Relaxed structures: P4/nmm CaHBr(001) on Imma Zn2SnO4(001) [spinel (100)]

5 cells of CaHBr(001) on 2 of Zn2SnO4(001), with [2-10] along [110]; the film is strained by +2.7% and −1.5% in the plane and −1.0% along its normal. The learned potential PET-MAD placed the film on the substrate, for up to three pairs of terminations. DFT then relaxed up to 6 Å on each side of the interface, with the rest of the substrate held and the rest of the film rigid, and the same atoms of each slab alone.

The interface (30 Br, 30 Ca, 30 H, 96 O, 24 Sn and 48 Zn atoms), relaxed in r2SCAN+rVV10:
258
Lattice="5.9844 6.236 0 -5.9844 6.236 0 0 0 61.44" pbc="T T F"
O -1.321 1.557 6.923
O 1.316 1.557 6.924
O -1.34 4.676 6.858
O 1.336 4.676 6.862
O -1.321 7.793 6.923
O 1.316 7.793 6.924
O -1.34 10.912 6.858
O 1.336 10.912 6.862
Sn -0.002 3.121 7.071
Sn -0.002 6.23 7.071
Sn -0.002 9.357 7.071
Sn -0.001 12.466 7.071
Zn -2.993 4.674 8.039
Zn 2.992 4.674 8.039
O -0.005 0.104 9.077
O -0.004 3.012 9.078
O -0.005 6.34 9.077
Zn -4.465 7.793 9.07
Zn -1.53 7.794 9.066
Zn 1.52 7.793 9.07
Zn 4.455 7.794 9.066
O -0.004 9.248 9.078
O -2.996 6.318 9.192
O 2.989 6.318 9.192
O -2.996 9.268 9.193
O 2.988 9.268 9.193
Zn 0 4.676 10.104
Zn -0.001 10.912 10.104
Sn -2.992 3.117 11.243
Sn -2.993 6.235 11.243
Sn 2.992 6.235 11.243
O -4.384 7.794 11.238
O -1.602 7.793 11.239
O 1.601 7.794 11.238
O 4.383 7.793 11.239
Sn -2.992 9.353 11.243
O -4.382 4.675 11.284
O -1.604 4.677 11.283
O 1.602 4.675 11.284
O 4.38 4.677 11.283
Zn 0 1.559 12.467
Zn 0 7.795 12.467
O -2.992 3.224 13.283
O 2.992 3.224 13.283
O -2.992 6.13 13.283
O 2.992 6.13 13.283
Zn -4.488 4.677 13.41
Zn -1.496 4.677 13.41
Zn 1.496 4.677 13.41
Zn 4.488 4.677 13.41
O 0 3.224 13.537
O 0 6.13 13.537
O 0 9.46 13.537
O 0 12.366 13.537
Zn -2.992 7.795 14.353
Zn 2.992 7.795 14.353
Sn 0 0 15.575
O -1.399 1.559 15.581
O 1.399 1.559 15.581
Sn 0 3.118 15.575
O -1.399 4.677 15.569
O 1.399 4.677 15.569
Sn 0 6.236 15.575
O -1.399 7.795 15.581
O 1.399 7.795 15.581
Sn 0 9.354 15.575
O -1.399 10.913 15.569
O 1.399 10.913 15.569
Zn -2.992 4.677 16.797
Zn 2.992 4.677 16.797
O 0 0.106 17.613
O 0 3.013 17.613
O 0 6.341 17.613
O 0 9.248 17.613
Zn -1.496 1.559 17.74
Zn 1.496 1.559 17.74
Zn -1.496 7.795 17.74
Zn 1.496 7.795 17.74
O -2.992 6.341 17.866
O 2.992 6.341 17.866
O -2.992 9.248 17.866
O 2.992 9.248 17.866
Zn 0 4.677 18.683
Zn 0 10.913 18.683
Sn -2.992 3.118 19.905
Sn 2.992 3.118 19.905
O -4.391 4.677 19.91
O -1.593 4.677 19.91
O 1.593 4.677 19.91
O 4.391 4.677 19.91
Sn -2.992 6.236 19.905
Sn 2.992 6.236 19.905
O -4.391 7.795 19.899
O -1.593 7.795 19.899
O 1.593 7.795 19.899
O 4.391 7.795 19.899
Zn 0 1.559 21.127
Zn 0 7.795 21.127
O -2.992 3.224 21.943
O 2.992 3.224 21.943
O -2.992 6.13 21.943
O 2.992 6.13 21.943
Zn -4.488 4.677 22.07
Zn -1.496 4.677 22.07
Zn 1.496 4.677 22.07
Zn 4.488 4.677 22.07
O 0 3.224 22.196
O 0 6.13 22.196
O 0 9.46 22.196
O 0 12.366 22.196
Zn -2.992 7.795 23.012
Zn 2.992 7.795 23.012
Sn 0 0 24.234
O -1.399 1.559 24.24
O 1.399 1.559 24.24
Sn 0 3.118 24.234
O -1.399 4.677 24.229
O 1.399 4.677 24.229
Sn 0 6.236 24.234
O -1.399 7.795 24.24
O 1.399 7.795 24.24
Sn 0 9.354 24.234
O -1.399 10.913 24.229
O 1.399 10.913 24.229
Zn -2.992 4.677 25.456
Zn 2.992 4.677 25.456
O 0.002 0.109 26.268
O 0 3.01 26.268
O 0.003 6.351 26.264
O -0.004 9.239 26.265
Zn 1.486 1.585 26.412
Zn -1.531 7.811 26.366
Zn 1.528 7.779 26.366
Zn 4.501 7.772 26.409
O -3.025 6.354 26.492
O 3.02 9.234 26.488
O 3.015 6.325 26.552
O -3.013 9.269 26.558
Zn 0.02 4.679 27.312
Zn -0.017 10.912 27.313
Sn -2.937 3.132 28.515
O -4.395 4.64 28.503
O -1.598 4.708 28.488
Sn -3.053 6.218 28.521
O -1.643 7.781 28.48
O 1.638 7.809 28.485
Sn 2.955 3.127 28.613
O 1.605 4.7 28.568
O 4.392 4.665 28.58
Sn 3.04 6.233 28.604
O -4.391 7.807 28.611
O 4.399 7.785 28.605
Zn -0.007 7.803 29.508
Zn 0.009 1.556 30.022
O -2.982 3.276 30.561
Zn -1.419 4.623 30.64
O -3.001 6.054 30.567
O 2.63 6.222 30.642
O -2.606 9.374 30.642
Zn 1.195 4.883 30.651
Zn -1.21 10.745 30.687
Zn 1.419 10.946 30.676
O 0.066 3.369 30.754
O -0.042 12.233 30.806
O -0.327 6.375 30.89
O 0.323 9.183 30.96
Zn -1.938 7.592 31.166
Zn 1.925 7.978 31.154
Br -3.372 4.322 33.748
Br 4.943 5.52 33.817
Br 1.45 6.866 33.753
Br -2.188 8.008 33.754
Br 0.223 3.06 33.852
Ca 2.597 4.312 35.123
Ca -0.982 5.536 35.089
Ca -4.609 6.785 35.073
Ca 3.814 8.054 35.122
Ca 0.217 9.314 35.063
H -0.39 7.425 36.34
H -0.39 1.172 36.388
H 2.024 2.417 36.366
H -1.595 3.693 36.382
H 0.81 4.959 36.374
H -2.787 6.178 36.351
H 3.185 6.184 36.387
H 2 8.686 36.368
H -1.589 9.887 36.365
H 0.806 11.161 36.363
Ca 0.213 3.055 37.634
Ca 4.993 5.545 37.645
Ca -3.387 4.311 37.653
Ca 1.401 6.814 37.663
Ca -2.183 8.037 37.658
Br 2.601 4.305 38.94
Br -0.99 5.552 38.94
Br -4.58 6.8 38.94
Br 3.798 8.047 38.94
Br 0.207 9.294 38.94
Br 0.212 3.059 41.578
Br -3.379 4.306 41.578
Br 4.999 5.553 41.578
Br 1.409 6.8 41.578
Br -2.182 8.047 41.578
Ca 2.605 4.306 42.877
Ca -0.985 5.553 42.877
Ca -4.576 6.8 42.877
Ca 3.802 8.047 42.877
Ca 0.212 9.294 42.877
H -0.386 1.184 44.163
H 2.002 2.438 44.157
H -1.588 3.685 44.157
H 0.811 4.926 44.163
H -2.78 6.173 44.163
H 3.199 6.179 44.157
H -0.392 7.427 44.157
H 2.008 8.667 44.163
H -1.583 9.915 44.163
H 0.805 11.168 44.157
Ca 0.207 3.058 45.443
Ca -3.383 4.305 45.443
Ca 4.995 5.552 45.443
Ca 1.404 6.8 45.443
Ca -2.187 8.047 45.443
Br 2.601 4.305 46.742
Br -0.99 5.552 46.742
Br -4.58 6.8 46.742
Br 3.798 8.047 46.742
Br 0.207 9.294 46.742
Br 0.212 3.059 49.381
Br -3.379 4.306 49.381
Br 4.999 5.553 49.381
Br 1.409 6.8 49.381
Br -2.182 8.047 49.381
Ca 2.6 4.308 50.667
Ca -0.991 5.556 50.667
Ca -4.582 6.803 50.667
Ca 3.797 8.05 50.667
Ca 0.206 9.297 50.667
H -0.391 1.189 51.956
H 2.005 2.441 51.952
H -1.585 3.688 51.952
H 0.805 4.93 51.956
H -2.785 6.178 51.956
H 3.202 6.183 51.952
H -0.388 7.43 51.952
H 2.002 8.672 51.956
H -1.588 9.919 51.956
H 0.808 11.172 51.952
Ca 0.209 3.063 53.232
Ca -3.381 4.311 53.232
Ca 4.997 5.558 53.232
Ca 1.406 6.805 53.232
Ca -2.184 8.052 53.232
Br 2.603 4.313 54.579
Br -0.987 5.56 54.579
Br -4.578 6.807 54.579
Br 3.8 8.054 54.579
Br 0.209 9.302 54.579

The strained slab of P4/nmm CaHBr(001) alone (30 Br, 30 Ca and 30 H atoms), relaxed in r2SCAN+rVV10:
90
Lattice="5.9844 6.236 0 -5.9844 6.236 0 0 0 34.56" pbc="T T F"
Br 0.205 3.06 6.861
Br -3.386 4.307 6.861
Br 4.992 5.554 6.861
Br 1.401 6.801 6.861
Br -2.189 8.049 6.861
Ca 2.598 4.307 8.205
Ca -0.992 5.554 8.205
Ca -4.583 6.801 8.205
Ca 3.795 8.048 8.205
Ca 0.205 9.295 8.205
H -0.393 1.188 9.486
H 2 2.434 9.482
H -1.591 3.682 9.482
H 0.804 4.93 9.486
H -2.787 6.177 9.486
H 3.197 6.176 9.482
H -0.394 7.423 9.482
H 2.001 8.671 9.486
H -1.59 9.918 9.486
H 0.803 11.165 9.482
Ca 0.205 3.058 10.772
Ca -3.386 4.305 10.772
Ca 4.992 5.553 10.772
Ca 1.402 6.8 10.772
Ca -2.189 8.047 10.772
Br 2.6 4.303 12.061
Br -0.991 5.55 12.061
Br -4.582 6.797 12.061
Br 3.797 8.044 12.061
Br 0.206 9.292 12.061
Br 0.211 3.056 14.699
Br -3.38 4.303 14.699
Br 4.998 5.551 14.699
Br 1.407 6.798 14.699
Br -2.183 8.045 14.699
Ca 2.604 4.303 15.997
Ca -0.987 5.55 15.997
Ca -4.577 6.798 15.997
Ca 3.801 8.045 15.997
Ca 0.21 9.292 15.997
H -0.387 1.182 17.284
H 2.001 2.436 17.278
H -1.59 3.683 17.278
H 0.81 4.923 17.284
H -2.781 6.171 17.284
H 3.198 6.177 17.278
H -0.393 7.424 17.278
H 2.006 8.665 17.284
H -1.584 9.912 17.284
H 0.804 11.166 17.278
Ca 0.206 3.056 18.564
Ca -3.385 4.303 18.564
Ca 4.994 5.55 18.564
Ca 1.403 6.797 18.564
Ca -2.188 8.044 18.564
Br 2.6 4.303 19.863
Br -0.991 5.55 19.863
Br -4.582 6.797 19.863
Br 3.797 8.044 19.863
Br 0.206 9.292 19.863
Br 0.211 3.056 22.502
Br -3.38 4.303 22.502
Br 4.998 5.551 22.502
Br 1.407 6.798 22.502
Br -2.183 8.045 22.502
Ca 2.599 4.306 23.788
Ca -0.992 5.553 23.788
Ca -4.583 6.8 23.788
Ca 3.795 8.047 23.788
Ca 0.205 9.295 23.788
H -0.393 1.186 25.077
H 2.004 2.439 25.073
H -1.587 3.686 25.073
H 0.804 4.928 25.077
H -2.786 6.175 25.077
H 3.201 6.18 25.073
H -0.39 7.428 25.073
H 2.001 8.67 25.077
H -1.59 9.917 25.077
H 0.807 11.169 25.073
Ca 0.208 3.061 26.352
Ca -3.382 4.308 26.352
Ca 4.996 5.555 26.352
Ca 1.405 6.803 26.352
Ca -2.186 8.05 26.352
Br 2.602 4.31 27.699
Br -0.989 5.558 27.699
Br -4.579 6.805 27.699
Br 3.799 8.052 27.699
Br 0.208 9.299 27.699

The interface (30 Br, 30 Ca, 30 H, 96 O, 24 Sn and 48 Zn atoms), relaxed in r2SCAN+rVV10:
258
Lattice="5.9844 6.236 0 -5.9844 6.236 0 0 0 61.44" pbc="T T F"
Zn -3.006 4.676 6.726
Zn 2.978 4.676 6.726
O -0.004 0.123 6.975
O -0.002 2.992 6.976
O -0.004 6.359 6.975
O -0.002 9.228 6.976
Zn -1.316 1.558 7.112
Zn 1.309 1.557 7.118
Zn -1.316 7.794 7.112
Zn 1.309 7.793 7.118
O -2.995 6.438 7.165
O 2.989 6.438 7.165
O -2.995 9.149 7.164
O 2.989 9.149 7.164
Zn -0.003 4.676 7.841
Zn -0.003 10.912 7.841
O -4.354 4.675 9.201
O -1.631 4.677 9.204
O 1.63 4.675 9.201
O 4.353 4.677 9.204
Sn -2.993 6.254 9.275
Sn 2.992 6.254 9.275
O -4.377 7.794 9.277
O -1.608 7.794 9.278
O 1.607 7.794 9.277
O 4.376 7.794 9.278
Sn -2.992 9.334 9.274
Sn 2.992 9.334 9.274
Zn 0.001 1.558 10.475
Zn 0.001 7.794 10.475
O -2.993 3.232 11.308
O 2.992 3.232 11.308
O -2.993 6.123 11.308
O 2.992 6.123 11.308
Zn -4.488 4.677 11.402
Zn -1.496 4.677 11.402
Zn 1.496 4.677 11.402
Zn 4.488 4.677 11.402
O 0 3.224 11.529
O 0 6.13 11.529
O 0 9.46 11.529
O 0 12.366 11.529
Zn -2.992 7.795 12.345
Zn 2.992 7.795 12.345
Sn 0 0 13.567
O -1.399 1.559 13.572
O 1.399 1.559 13.572
Sn 0 3.118 13.567
O -1.399 4.677 13.561
O 1.399 4.677 13.561
Sn 0 6.236 13.567
O -1.399 7.795 13.572
O 1.399 7.795 13.572
Sn 0 9.354 13.567
O -1.399 10.913 13.561
O 1.399 10.913 13.561
Zn -2.992 4.677 14.789
Zn 2.992 4.677 14.789
O 0 0.106 15.605
O 0 3.013 15.605
O 0 6.341 15.605
O 0 9.248 15.605
Zn -1.496 1.559 15.732
Zn 1.496 1.559 15.732
Zn -1.496 7.795 15.732
Zn 1.496 7.795 15.732
O -2.992 6.341 15.858
O 2.992 6.341 15.858
O -2.992 9.248 15.858
O 2.992 9.248 15.858
Zn 0 4.677 16.675
Zn 0 10.913 16.675
Sn -2.992 3.118 17.897
Sn 2.992 3.118 17.897
O -4.391 4.677 17.902
O -1.593 4.677 17.902
O 1.593 4.677 17.902
O 4.391 4.677 17.902
Sn -2.992 6.236 17.897
Sn 2.992 6.236 17.897
O -4.391 7.795 17.891
O -1.593 7.795 17.891
O 1.593 7.795 17.891
O 4.391 7.795 17.891
Zn 0 1.559 19.118
Zn 0 7.795 19.118
O -2.992 3.224 19.935
O 2.992 3.224 19.935
O -2.992 6.13 19.935
O 2.992 6.13 19.935
Zn -4.488 4.677 20.061
Zn -1.496 4.677 20.061
Zn 1.496 4.677 20.061
Zn 4.488 4.677 20.061
O 0 3.224 20.188
O 0 6.13 20.188
O 0 9.46 20.188
O 0 12.366 20.188
Zn -2.992 7.795 21.005
Zn 2.992 7.795 21.005
Sn 0 0 22.226
O -1.399 1.559 22.232
O 1.399 1.559 22.232
Sn 0 3.118 22.226
O -1.399 4.677 22.221
O 1.399 4.677 22.221
Sn 0 6.236 22.226
O -1.399 7.795 22.232
O 1.399 7.795 22.232
Sn 0 9.354 22.226
O -1.399 10.913 22.221
O 1.399 10.913 22.221
Zn -2.992 4.677 23.448
Zn 2.992 4.677 23.448
O 0 0.106 24.264
O 0 3.013 24.264
O 0 6.341 24.264
O 0 9.248 24.264
Zn -1.496 1.559 24.391
Zn 1.496 1.559 24.391
Zn -1.496 7.795 24.391
Zn 1.496 7.795 24.391
O -2.992 6.341 24.518
O 2.992 6.341 24.518
O -2.992 9.248 24.518
O 2.992 9.248 24.518
Zn 0 4.677 25.334
Zn 0 10.913 25.334
O -4.377 7.792 26.524
O -1.608 7.795 26.522
O 1.604 7.795 26.521
O 4.382 7.793 26.522
O -4.389 4.673 26.571
O -1.606 4.672 26.557
O 1.607 4.679 26.557
O 4.389 4.68 26.57
Sn -2.997 6.231 26.553
Sn 2.998 6.237 26.555
Sn -2.987 9.357 26.553
Sn 2.987 9.352 26.554
Zn 0.002 1.523 27.694
Zn -0.001 7.827 27.688
O -2.997 3.192 28.604
O 2.998 3.211 28.599
O -2.998 6.138 28.598
O 3 6.159 28.605
O 0.01 3.204 28.701
Zn -1.522 4.66 28.699
Zn 1.526 4.685 28.698
O -0.004 6.14 28.688
Zn -4.461 4.664 28.761
Zn 4.463 4.69 28.759
O -0.01 9.459 28.779
O 0.008 12.367 28.793
Zn -2.997 7.791 29.709
Zn 2.998 7.795 29.759
Sn 0.026 3.109 30.697
Sn -0.016 6.241 30.682
O -1.313 4.657 30.823
O 1.323 4.696 30.826
Sn -5.962 6.237 30.808
Sn -0.027 9.343 30.791
O -1.32 1.571 30.95
O 1.367 1.57 30.924
O -1.366 7.771 30.901
O 1.322 7.783 30.932
O -1.325 10.926 30.942
O 1.322 10.885 30.934
Br 1.685 3.863 33.924
Br -1.846 5.191 33.935
Br -5.508 6.396 33.861
Br 2.914 7.64 33.937
Br -0.615 8.928 33.871
Ca 4.091 5.159 35.199
Ca -3.065 7.649 35.18
Ca 1.747 10.136 35.211
Ca -0.692 2.663 35.262
Ca 0.54 6.393 35.266
H 1.123 2.006 36.489
H -2.473 3.291 36.518
H -0.074 4.527 36.524
H -3.679 5.787 36.473
H 2.325 5.759 36.515
H 4.718 7.011 36.501
H -1.272 7.053 36.49
H 1.119 8.278 36.506
H -2.457 9.509 36.469
H -0.074 10.77 36.472
Ca 1.726 3.891 37.776
Ca -1.875 5.164 37.774
Ca -5.461 6.392 37.786
Ca 2.918 7.644 37.782
Ca -0.672 8.902 37.782
Br -0.673 2.656 39.067
Br 4.115 5.151 39.067
Br 0.524 6.398 39.067
Br -3.066 7.645 39.067
Br 1.721 10.139 39.067
Br 1.726 3.904 41.705
Br -1.865 5.151 41.705
Br -5.456 6.399 41.705
Br 2.922 7.646 41.705
Br -0.668 8.893 41.705
Ca -0.668 2.657 43.004
Ca 4.119 5.151 43.004
Ca 0.528 6.398 43.004
Ca -3.062 7.646 43.004
Ca 1.725 10.14 43.004
H 1.128 2.03 44.29
H -2.463 3.277 44.29
H -0.074 4.531 44.284
H -3.665 5.778 44.284
H 2.325 5.771 44.29
H -1.266 7.019 44.29
H 4.713 7.025 44.284
H 1.122 8.272 44.284
H -2.468 9.519 44.284
H -0.069 10.76 44.29
Ca 1.721 3.904 45.57
Ca -1.87 5.151 45.57
Ca -5.46 6.398 45.57
Ca 2.918 7.645 45.57
Ca -0.673 8.892 45.57
Br -0.673 2.656 46.87
Br 4.115 5.151 46.87
Br 0.524 6.398 46.87
Br -3.066 7.645 46.87
Br 1.721 10.139 46.87
Br 1.726 3.904 49.508
Br -1.865 5.151 49.508
Br -5.456 6.399 49.508
Br 2.922 7.646 49.508
Br -0.668 8.893 49.508
Ca -0.674 2.659 50.794
Ca 4.114 5.154 50.794
Ca 0.523 6.401 50.794
Ca -3.068 7.648 50.794
Ca 1.72 10.143 50.794
H 1.122 2.034 52.083
H -2.468 3.282 52.083
H -0.072 4.534 52.079
H -3.662 5.781 52.079
H 2.319 5.776 52.083
H -1.271 7.023 52.083
H 4.716 7.028 52.079
H 1.125 8.276 52.079
H -2.465 9.523 52.079
H -0.074 10.765 52.083
Ca 1.723 3.909 53.358
Ca -1.867 5.156 53.358
Ca -5.458 6.403 53.358
Ca 2.92 7.651 53.358
Ca -0.671 8.898 53.358
Br -0.67 2.664 54.706
Br 4.117 5.158 54.706
Br 0.526 6.405 54.706
Br -3.064 7.653 54.706
Br 1.723 10.147 54.706
